Relaxed structures: amorphous Mo78Ti17N5

A learned potential made each cell by melting and quenching, and DFT then relaxed it at 0 K.

A cell of the glass, with its volume free (Mo77N4Ti17), relaxed in r2SCAN:
98
Lattice="11.5661 0 0 0 11.5661 0 0 0 11.5661" pbc="T T T"
Mo 4.956 2.051 0.111
Mo 0.388 5.343 0.126
Ti 3.291 6.005 0.225
Mo 2.342 3.182 0.367
Mo 5.599 7.294 0.388
Ti 5.121 10.509 0.597
Mo 10.608 3.031 0.68
Mo 8.228 8.486 0.744
Mo 0.43 0.753 0.862
Mo 9.261 5.466 0.89
Mo 1.109 7.961 0.888
Mo 5.929 4.482 1.279
Mo 9.199 1.086 1.411
Mo 2.15 10.275 1.449
Mo 10.682 9.893 1.517
Ti 3.353 1.087 2.076
Mo 6.306 1.603 2.21
Mo 3.368 8.207 2.158
Mo 7.745 10.738 2.195
Mo 1.642 5.62 2.347
Mo 7.44 6.477 2.309
Mo 10.584 7.164 2.302
Mo 1.272 2.709 2.546
Mo 8.479 3.495 2.561
Mo 5.97 8.848 2.574
Mo 3.733 3.613 2.929
Mo 10.874 4.628 2.981
Ti 4.59 6.18 3.036
Mo 4.153 10.806 3.392
Mo 10.611 2.001 3.505
Mo 1.23 11.465 3.594
Ti 10.292 11.038 3.847
Mo 6.442 4.06 3.853
Ti 0.7 8.587 3.92
Ti 8.804 8.762 3.858
N 10.473 7.576 4.332
N 8.321 10.764 4.285
Ti 8.069 1.268 4.41
Mo 8.945 6.049 4.396
Mo 5.074 1.551 4.537
Mo 2.393 6.34 4.561
Mo 6.45 7.446 4.662
Mo 3.843 8.723 4.768
Ti 6.441 10.243 4.857
Ti 0.978 3.849 4.958
Mo 2.356 1.485 5.078
Mo 4.036 4.21 5.409
Mo 9.349 3.717 5.496
Mo 11.446 6.077 5.556
Mo 11.132 1.351 5.955
Mo 6.766 5.36 6.078
Mo 10.33 8.326 6.247
Mo 0.714 10.496 6.16
Mo 3.551 10.976 6.169
Ti 9.018 10.72 6.308
Mo 6.578 2.889 6.371
Mo 4.464 6.817 6.394
Mo 1.871 8.237 6.775
Mo 7.638 8.192 6.805
Ti 6.234 0.369 6.853
N 7.077 10.119 6.879
Mo 4.132 1.804 7.147
Mo 2.073 5.671 7.2
Mo 9.163 5.809 7.284
Mo 8.699 1.656 7.35
Mo 1.937 3.149 7.369
Ti 5.126 9.229 7.423
Mo 10.919 3.362 7.787
Mo 4.659 4.392 7.905
Mo 1.684 0.73 8.094
Mo 11.279 6.563 8.344
Mo 7.892 4.04 8.495
Mo 6.381 6.502 8.465
Mo 11.135 9.342 8.455
Mo 10.624 0.291 8.584
Mo 2.54 9.931 8.648
Ti 7.708 10.782 8.838
Ti 6.322 2.087 9.12
Mo 8.927 7.961 9.109
Mo 3.943 7.018 9.174
Mo 4.694 11.464 9.273
Ti 3.456 2.537 9.593
Mo 2.109 4.861 9.585
Mo 1.536 7.527 9.787
Mo 10.1 4.738 9.903
Mo 6.27 8.72 9.982
Mo 9.302 1.757 10.073
Mo 0.572 2.409 10.087
N 6.244 10.642 10.347
Mo 5.263 4.578 10.354
Mo 0.585 10.406 10.52
Mo 7.693 6.114 10.608
Mo 2.725 0.382 10.902
Mo 3.328 8.964 10.942
Mo 9.453 10.437 10.939
Mo 10.571 7.694 10.973
Mo 7.148 0.532 11.317
Ti 7.776 3.298 11.396

A cell of the glass, with its volume free (Mo79N6Ti17), relaxed in r2SCAN:
102
Lattice="11.6671 0 0 0 11.6671 0 0 0 11.6671" pbc="T T T"
Mo 2.016 2.562 0.028
Mo 10.816 6.352 0.136
Ti 9.508 11.035 0.113
Mo 8.195 1.93 0.232
Ti 6.264 4.08 0.239
Ti 2.22 7.044 0.3
Mo 4.259 9.394 0.582
Mo 6.282 11.31 0.623
Mo 10.783 2.043 0.827
Mo 4.827 2.134 0.958
Mo 11.162 8.715 1.116
Mo 5.367 6.725 1.212
Ti 0.489 4.616 1.543
Mo 8.517 7.589 1.531
Mo 3.262 0.174 1.581
Mo 9.188 4.544 1.734
Mo 1.946 9.416 1.846
Mo 3.943 4.39 2.141
Mo 11.373 11.508 2.111
Mo 1.422 2.356 2.488
Mo 8.546 0.585 2.597
Mo 7.118 2.831 2.64
Mo 6.093 9.003 2.588
N 7.108 10.763 2.604
Mo 6.973 5.482 2.705
Mo 9.066 9.736 2.748
Mo 3.568 7.618 2.948
Mo 1.194 6.827 2.965
Mo 5.76 0.652 3.074
Mo 10.127 2.568 3.235
Mo 10.143 6.75 3.274
Mo 11.619 9.209 3.726
Mo 4.025 10.487 3.809
Mo 1.571 11.445 3.827
Mo 3.479 1.898 3.934
Mo 11.349 4.644 4.191
Mo 2.503 4.735 4.34
Mo 5.121 6.012 4.32
Mo 7.697 7.487 4.33
Mo 8.425 4.449 4.52
Ti 10.654 0.189 4.587
N 8.812 11.206 4.674
Mo 5.603 3.488 4.789
Ti 6.957 10.478 4.814
Mo 2.311 8.947 4.873
Mo 0.947 2.324 5.009
Mo 7.843 1.548 5.211
Mo 5.186 8.316 5.226
Ti 9.525 9.082 5.291
Mo 5.074 0.781 5.635
Mo 0.349 7.127 5.592
Mo 10.153 2.877 5.99
Mo 3.063 6.675 6.051
Mo 2.345 0.091 6.154
Ti 9.75 5.969 6.315
N 8.495 7.6 6.337
Mo 0.178 10.212 6.389
Mo 3.123 2.649 6.525
Ti 6.899 6.275 6.604
Mo 0.959 4.512 6.849
Mo 9.188 11.27 6.825
Mo 4.555 4.703 6.913
Ti 4.222 10.031 6.901
Mo 7.908 3.943 7.039
Mo 7.141 9.027 7.018
N 1.419 6.524 7.336
Mo 0.03 1.404 7.358
Mo 5.934 2.529 7.549
Mo 6.663 11.623 7.477
Mo 1.629 8.6 7.695
Mo 9.902 8.493 7.808
Mo 4.757 7.646 7.947
Mo 4.202 0.596 8.303
Mo 8.819 1.553 8.345
Mo 10.596 3.758 8.405
Ti 11.54 6.516 8.698
Ti 1.583 11.354 8.767
Ti 2.709 5.932 8.896
Ti 2.003 2.691 8.986
Mo 8.871 5.823 8.96
Mo 5.879 5.274 9.142
Mo 10.677 10.733 9.101
Mo 7.202 7.779 9.183
Mo 8.037 10.517 9.448
Mo 7.666 3.444 9.632
Mo 5.526 10.046 9.62
Mo 4.556 3.03 9.846
Mo 3.107 9.278 9.83
Mo 6.37 1.127 10.113
Mo 11.287 1.532 10.064
Mo 0.712 8.585 10.18
N 1.639 1.04 10.303
Mo 0.799 4.675 10.354
Mo 4.801 7.206 10.537
Ti 9.597 8.275 10.477
Ti 3.57 0.391 10.75
Mo 9.904 4.028 11.003
N 10.919 9.814 11.008
Mo 3.492 4.814 11.281
Mo 7.755 6.083 11.285
Ti 0.82 11.12 11.465
Mo 7.016 8.843 11.62

A cell of the glass, with its volume free (Mo77N4Ti17), relaxed in r2SCAN:
98
Lattice="11.5791 0 0 0 11.5791 0 0 0 11.5791" pbc="T T T"
Mo 4.127 1.459 0.125
Mo 7.327 8.911 0.438
Mo 2.405 3.376 0.704
Mo 4.887 4.763 0.808
Mo 2.722 10.463 0.8
Mo 9.712 7.432 0.918
Mo 9.867 10.982 0.884
Mo 7.073 6.15 0.973
Mo 9.379 4.33 1.061
Mo 4.43 8.046 1.352
Mo 1.158 7.936 1.513
Mo 0.196 5.071 1.599
Mo 8.641 1.775 1.82
Mo 11.456 2.044 1.778
Mo 5.952 1.828 1.872
Mo 5.13 10.635 1.974
Mo 2.685 5.815 2.147
Mo 0.616 10.829 2.212
Mo 2.786 1.191 2.29
Mo 9.98 8.995 2.729
Mo 7.557 10.978 2.691
Mo 7.193 4.099 2.802
Mo 4.046 3.405 2.881
Mo 7.369 8.255 2.909
N 7.119 6.237 3.143
Mo 9.19 5.964 3.175
Ti 5.097 6.212 3.259
Mo 2.787 8.281 3.531
Mo 1.321 3.654 3.557
Mo 0.341 6.642 3.581
Ti 9.936 0.079 3.757
Ti 10.091 3.206 3.796
Ti 5.181 0.896 4.18
Mo 7.709 1.976 4.179
Mo 5.452 9.449 4.196
Mo 2.945 10.761 4.169
Mo 0.752 0.8 4.297
Ti 0.315 9.343 4.6
Mo 2.806 5.451 4.777
Ti 5.619 3.819 4.978
Ti 3.025 2.194 5.073
N 4.91 5.821 5.232
Mo 8.739 9.559 5.228
Ti 6.821 6.639 5.316
Mo 9.861 7.337 5.292
Mo 11.187 5.113 5.523
Mo 7.116 11.349 5.534
Mo 8.422 4.573 5.557
Ti 3.997 7.594 5.966
Mo 0.247 2.585 6.144
Mo 1.095 7.111 6.207
Ti 9.448 1.309 6.279
Mo 4.229 11.104 6.352
Mo 6.182 9.154 6.725
Mo 11.32 11.321 6.671
Mo 6.921 2.134 6.829
Mo 2.183 4.019 6.834
Mo 1.855 9.844 6.766
Mo 4.625 4.902 7.071
Mo 2.026 1.033 7.31
Mo 9.727 3.614 7.408
Mo 8.253 7.816 7.441
N 2.59 7.984 7.446
Mo 10.678 9.005 7.371
Mo 4.463 2.285 7.489
Mo 8.426 10.8 7.834
Ti 10.135 6.372 8.051
Ti 7.201 4.47 8.186
Mo 5.837 6.863 8.279
Mo 5.983 11.357 8.394
Mo 0.61 4.908 8.549
Ti 3.052 6.277 8.539
Mo 4.014 9.047 8.552
Mo 11.377 1.932 8.837
Mo 0.968 7.919 8.839
Ti 8.346 1.793 8.996
Mo 1.2 10.706 9.243
Mo 3.446 0.094 9.255
Mo 6.858 9.104 9.433
Mo 2.629 3.093 9.47
Mo 10.266 11.262 9.53
Mo 5.67 1.939 9.663
Mo 9.588 4.261 9.908
Mo 4.782 4.439 9.884
Mo 9.539 8.821 9.942
Mo 8.082 6.695 10.053
Mo 5.105 7.175 10.676
Mo 11.318 6.473 10.781
Mo 2.6 8.363 10.845
Ti 4.939 10.205 10.942
Mo 0.263 3.666 10.977
Mo 2.379 5.838 11.136
Ti 7.465 0.015 11.164
Mo 9.831 1.794 11.179
N 8.05 4.969 11.152
Ti 1.035 0.801 11.29
Mo 7.146 3.173 11.372
Mo 0.076 9.444 11.382

A cell of the glass, with its volume free (Mo79N6Ti17), relaxed in r2SCAN:
102
Lattice="11.6858 0 0 0 11.6858 0 0 0 11.6858" pbc="T T T"
Mo 1.931 3.86 0.145
N 9.086 4.715 0.27
Mo 2.816 6.678 0.306
Mo 0.24 7.948 0.35
Mo 7.296 3.551 0.461
Ti 10.67 3.588 0.58
Mo 6.922 10.661 0.658
Mo 2.305 1.29 0.799
Mo 2.343 9.742 0.793
Mo 6.312 6.236 0.972
N 10.012 8.148 1.121
Mo 4.396 11.395 1.497
Mo 4.33 2.709 1.584
Ti 4.832 8.416 1.583
Ti 11.308 1.182 1.829
Mo 0.824 5.513 1.76
Mo 8.134 8.226 1.98
Mo 8.895 11.255 2.122
Mo 6.752 1.222 2.157
Mo 8.668 5.265 2.156
Mo 11.103 9.689 2.152
Mo 3.674 5.365 2.322
Mo 2.02 8.066 2.672
Mo 10.59 7.014 2.845
Mo 8.984 2.351 2.875
Mo 1.758 3.007 2.879
Mo 6.299 3.875 2.896
Mo 1.563 11.395 2.889
Mo 6.418 10.062 3.132
Mo 10.862 4.213 3.606
Mo 6.514 6.585 3.555
Mo 4.662 1.182 3.716
Mo 3.531 10.106 3.766
N 7.492 8.244 4.064
Mo 10.558 11.487 4.062
Mo 4.147 7.021 4.204
Mo 3.775 3.801 4.405
Mo 1.537 6.186 4.357
Ti 9.074 9.323 4.438
Mo 0.329 8.941 4.472
Mo 7.674 0.024 4.658
Mo 0.086 1.811 4.708
Mo 8.459 4.603 4.715
Mo 6.667 2.375 5.003
Mo 2.622 1.443 5.316
Mo 10.812 6.471 5.441
Ti 6.059 9.001 5.373
Mo 1.128 3.987 5.566
Ti 5.862 4.968 5.603
Mo 9.287 2.053 5.675
Mo 1.43 10.963 5.788
Mo 8.133 7.142 5.977
Mo 3.479 8.709 5.957
Mo 4.781 11.437 6.084
Mo 3.361 5.584 6.413
N 9.167 5.456 6.53
Mo 10.109 11.4 6.525
Mo 10.571 3.934 6.762
Mo 1.168 8.474 6.899
Ti 4.85 2.698 7.012
Ti 10.339 8.792 6.97
Mo 7.813 10.147 7.055
Mo 5.92 7.082 7.171
Mo 7.301 1.089 7.295
Mo 0.184 1.584 7.391
Ti 7.781 4.128 7.446
Ti 0.903 6.05 7.654
Mo 2.383 3.443 7.776
Mo 2.694 0.932 7.909
Mo 3.501 7.355 8.163
Mo 3.194 10.106 8.188
Mo 10.083 6.241 8.297
Mo 5.667 9.375 8.265
Mo 5.066 4.807 8.539
Mo 0.644 10.725 8.489
Mo 5.14 0.423 8.699
Mo 9.44 1.893 8.68
Ti 8.297 8.176 8.931
Mo 9.861 10.967 9.058
Ti 0.105 3.778 9.306
N 8.543 6.118 9.474
Mo 11.106 8.473 9.485
Mo 6.726 2.667 9.58
Mo 2.64 5.363 9.716
Mo 7.427 11.199 9.728
Ti 3.576 2.6 10.015
Mo 6.707 5.753 10.04
Mo 1.921 8.572 9.996
Ti 9.112 4.22 10.053
Mo 0.315 1.375 10.254
Mo 2.731 11.489 10.44
N 10.338 2.628 10.459
Mo 4.652 7.444 10.459
Mo 0.267 5.944 10.596
Mo 4.814 10.116 10.753
Mo 6.941 8.469 11.083
Mo 5.561 1.218 11.294
Ti 8.962 1.243 11.409
Ti 9.355 6.686 11.419
Ti 9.376 9.6 11.433
Mo 0.114 10.861 11.365
Mo 4.842 4.409 11.452

A cell of the glass, with its volume free (Mo77N4Ti17), relaxed in r2SCAN:
98
Lattice="11.5726 0 0 0 11.5726 0 0 0 11.5726" pbc="T T T"
Mo 11.408 6.72 0.134
Mo 6.796 6.904 0.111
Mo 2.242 4.865 0.78
Mo 9.401 8.282 0.783
Mo 3.181 9.89 0.808
Ti 6.131 2.268 0.885
N 5.318 10.052 0.894
Mo 9.177 5.472 1.044
Mo 9.574 2.799 1.211
Mo 1.815 0.196 1.37
Ti 10.246 11.531 1.35
Ti 7.272 9.67 1.455
Mo 3.543 2.385 1.637
Mo 4.905 5.114 1.607
Mo 4.884 8.111 1.665
Mo 0.316 9.214 1.695
Ti 0.598 2.354 2.031
Mo 2.15 7.21 2.123
Ti 4.977 11.479 2.24
Mo 7.858 1.332 2.449
Mo 7.327 4.376 2.358
Mo 0.109 4.983 2.401
Mo 7.249 7.132 2.806
Mo 10.163 7.065 3.014
Mo 2.886 4.252 3.257
Mo 9.326 9.947 3.26
Mo 9.729 3.867 3.61
Mo 2.985 9.582 3.625
Mo 0.438 11.289 3.602
Mo 5.292 2.313 3.715
Mo 2.612 1.147 3.879
Mo 9.941 1.312 3.96
Mo 4.182 7.125 3.983
Mo 5.959 9.159 4.105
Mo 5.594 4.851 4.165
Mo 0.222 8.624 4.224
Mo 1.338 6.249 4.396
Mo 7.279 11.316 4.361
Ti 0.771 3.396 4.78
Mo 8.095 5.633 4.923
Mo 4.536 11.337 5.036
Mo 7.693 2.82 5.063
Mo 8.757 8.379 5.166
Mo 10.586 5.861 5.535
Mo 3.508 4.907 5.68
Mo 10.45 10.516 5.69
Mo 3.135 2.155 6.124
Mo 6.241 6.833 6.118
Mo 2.405 7.781 6.131
Ti 2.008 10.604 6.109
Mo 0.355 1.102 6.214
Ti 8.704 0.674 6.397
Mo 4.497 8.918 6.389
Mo 5.938 1.365 6.545
Mo 10.159 3.206 6.513
Mo 5.805 4.046 6.64
Ti 6.73 9.987 6.749
Mo 11.189 8.01 6.846
Ti 1.335 5.141 7.034
Mo 8.368 4.909 7.352
N 1.448 9.042 7.42
Mo 8.611 7.377 7.602
Ti 3.928 6.259 7.856
Mo 9.201 9.851 7.89
Mo 4.42 11.519 7.991
Mo 7.834 2.593 8.17
N 4.973 9.537 8.343
Mo 0.195 10.399 8.282
Mo 10.181 0.978 8.431
Mo 3.625 3.063 8.425
Mo 1.922 0.783 8.546
Mo 0.615 3.01 8.48
Mo 10.886 5.609 8.579
Mo 6.007 7.805 8.71
Mo 7.44 0.041 8.794
Mo 1.273 7.455 8.839
Ti 2.918 9.497 8.803
Mo 6.082 5.007 9.053
N 4.019 5.013 9.4
Mo 5.795 1.888 9.567
Mo 9.682 3.494 9.627
Ti 10.534 8.234 9.718
Mo 2.024 5.115 9.821
Mo 8.731 6.224 10.003
Mo 7.828 8.927 10.068
Ti 5.182 9.404 10.528
Mo 9.661 10.572 10.575
Mo 11.347 1.296 10.735
Mo 4.384 6.62 10.805
Mo 3.85 0.756 10.876
Ti 8.509 1.411 10.852
Mo 2.01 2.451 10.898
Mo 4.416 3.714 10.929
Ti 0.845 10.33 10.857
Mo 7.4 4.059 11.017
Mo 2.198 7.844 11.228
Mo 6.47 11.474 11.249
Ti 11.444 4.08 11.253

A cell of the glass, with its volume free (Mo79N6Ti17), relaxed in r2SCAN:
102
Lattice="11.6484 0 0 0 11.6484 0 0 0 11.6484" pbc="T T T"
Ti 1.168 6.509 0.03
Mo 9.835 11.458 0.041
Mo 0.104 2.013 0.325
Mo 1.962 3.815 0.332
Mo 2.908 1.369 0.442
N 1.541 8.622 0.41
Mo 3.914 5.496 0.485
Mo 5.186 3.273 0.763
Mo 7.905 2.237 0.928
Mo 9.388 9.089 1.042
Ti 10.637 4.353 1.116
Mo 7.204 4.817 1.227
Mo 6.049 7.261 1.331
Mo 4.994 9.995 1.401
Ti 0.606 11.069 1.447
N 11.326 6.296 1.501
Ti 3.07 7.926 1.474
Mo 7.571 11.424 1.811
Mo 9.05 6.61 1.858
N 0.646 1.243 2.245
Ti 0.112 8.248 2.188
Ti 10.078 1.379 2.387
Mo 1.597 5.561 2.386
Mo 5.435 1.206 2.555
Mo 3.3 3.313 2.758
Mo 7.389 9.009 2.854
Mo 4.343 5.563 3.026
Mo 2.907 0.817 3.057
Ti 0.539 3.07 3.123
N 0.495 10.064 3.219
Mo 2.646 9.886 3.333
Mo 10.011 10.501 3.329
Mo 6.205 3.57 3.385
Mo 9.128 3.926 3.422
Ti 4.952 8.056 3.558
Mo 11.061 5.916 3.677
Mo 7.175 6.285 3.667
Mo 7.903 1.36 3.921
Mo 5.375 10.682 4.108
Mo 0.53 0.337 4.161
Mo 2.296 7.296 4.219
Mo 9.527 8.29 4.389
Mo 2.056 4.9 5.103
Mo 10.167 1.856 5.194
Mo 4.324 3.131 5.236
Ti 7.862 10.594 5.184
Ti 0.627 9.468 5.259
Mo 1.431 2.458 5.494
Ti 4.971 5.89 5.543
Ti 3.171 0.083 5.588
Mo 6.006 1.244 5.59
Mo 7.559 3.802 5.561
Mo 3.78 8.843 5.609
Mo 10.883 4.23 5.71
Mo 9 6.125 5.708
N 6.956 5.948 5.771
Mo 6.824 8.148 5.853
Ti 11.574 6.892 6.179
Mo 10.185 11.141 6.175
Mo 5.424 10.221 6.846
Mo 2.228 7.247 7.13
Mo 9.564 8.752 7.058
Mo 0.919 0.251 7.21
Mo 8.202 1.423 7.233
Mo 2.96 2.661 7.475
Mo 5.968 3.35 7.636
Mo 0.915 4.653 7.617
Mo 3.911 5.017 7.664
Mo 11.085 2.102 7.824
Ti 9.154 3.822 7.875
Mo 7.047 5.796 7.859
Ti 2.724 9.938 7.855
Mo 7.692 10.689 7.911
Mo 4.553 7.543 8.061
Mo 0.213 9.423 8.06
N 4.227 11.214 8.091
Mo 5.652 0.976 8.506
Mo 9.482 6.36 8.465
Mo 6.958 8.288 8.691
Mo 10.031 11.346 8.885
Mo 0.121 7.08 9.021
Mo 3.083 0.57 9.427
Mo 1.354 2.529 9.613
Mo 2.583 5.509 9.66
Mo 9.279 8.993 9.74
Mo 5.099 10.213 9.777
Mo 6.957 3.006 10.043
Ti 4.134 3.075 9.951
Mo 11.468 4.522 10.013
Mo 2.385 8.24 9.965
Mo 5.685 5.371 10.105
Mo 0.658 0.003 10.209
Mo 7.716 0.359 10.303
Mo 9.845 2.266 10.252
Mo 8.684 4.682 10.661
Mo 4.83 7.909 10.769
Mo 7.652 7.003 10.898
Mo 11.629 9.26 10.95
Ti 10.289 6.808 11.283
Mo 5.342 0.699 11.411
Mo 7.167 9.683 11.38
Mo 2.897 10.366 11.541
